Relaxed point defects in GdN (Fm-3m)

Each is one defect in a periodic cell, named by the atoms that it adds and removes. Nearby atoms may have rearranged, and its site needn't be the most stable one. Unless it was free, the lattice is the bulk crystal's, which may come from another functional.

O in place of one N atom (Gd27N26O, net moment 189.7 μB), relaxed in r2SCAN:
54
Lattice="7.4607 0 -7.4607 -7.4607 -7.4607 0 0 7.4607 -7.4607" pbc="T T T"
N 0.013 0.013 -12.434
O 2.487 2.487 -12.434
N 4.961 4.961 -12.434
Gd 7.459 4.976 -12.434
Gd 4.976 7.459 -12.434
N 2.487 0.013 -9.96
N 0.013 2.487 -9.96
N 4.961 2.487 -9.96
N 2.487 4.961 -9.96
Gd -2.486 -2.486 -9.946
N 0.002 -2.488 -9.949
Gd 2.487 -2.485 -9.946
N -2.488 0.002 -9.949
Gd -0.001 -0.001 -9.946
Gd -2.485 2.487 -9.946
Gd 2.487 2.487 -9.911
Gd 7.459 2.487 -9.946
Gd 2.487 7.459 -9.946
N -2.488 -2.488 -7.459
Gd -0.001 -2.486 -7.462
Gd -2.486 -0.001 -7.462
N 0.002 0.002 -7.459
Gd 2.487 -0.002 -7.463
N 4.972 0.002 -7.459
Gd -0.002 2.487 -7.463
N 2.487 2.487 -7.476
Gd 4.976 2.487 -7.463
N 0.002 4.972 -7.459
Gd 2.487 4.976 -7.463
N 0.013 -4.974 -7.448
N 2.487 -2.5 -7.448
N -4.974 0.013 -7.448
N -2.5 2.487 -7.448
N -2.472 -4.974 -4.974
Gd -0.037 -4.974 -4.974
N -4.974 -2.472 -4.974
Gd -2.485 -2.485 -4.974
N 0.013 -2.5 -4.974
Gd 2.487 -2.45 -4.974
Gd -4.974 -0.037 -4.974
N -2.5 0.013 -4.974
Gd -0.002 -0.002 -4.974
N 2.487 -0.015 -4.974
Gd -2.45 2.487 -4.974
N -0.015 2.487 -4.974
Gd 2.487 2.487 -4.974
N -4.974 -4.974 -2.472
N -2.488 -2.488 -2.488
Gd -0.001 -2.486 -2.486
Gd -2.486 -0.001 -2.486
N 0.002 0.002 -2.488
Gd -4.974 -4.974 -0.037
Gd -2.486 -2.486 -0.001
Gd -0.001 -0.001 -0.001
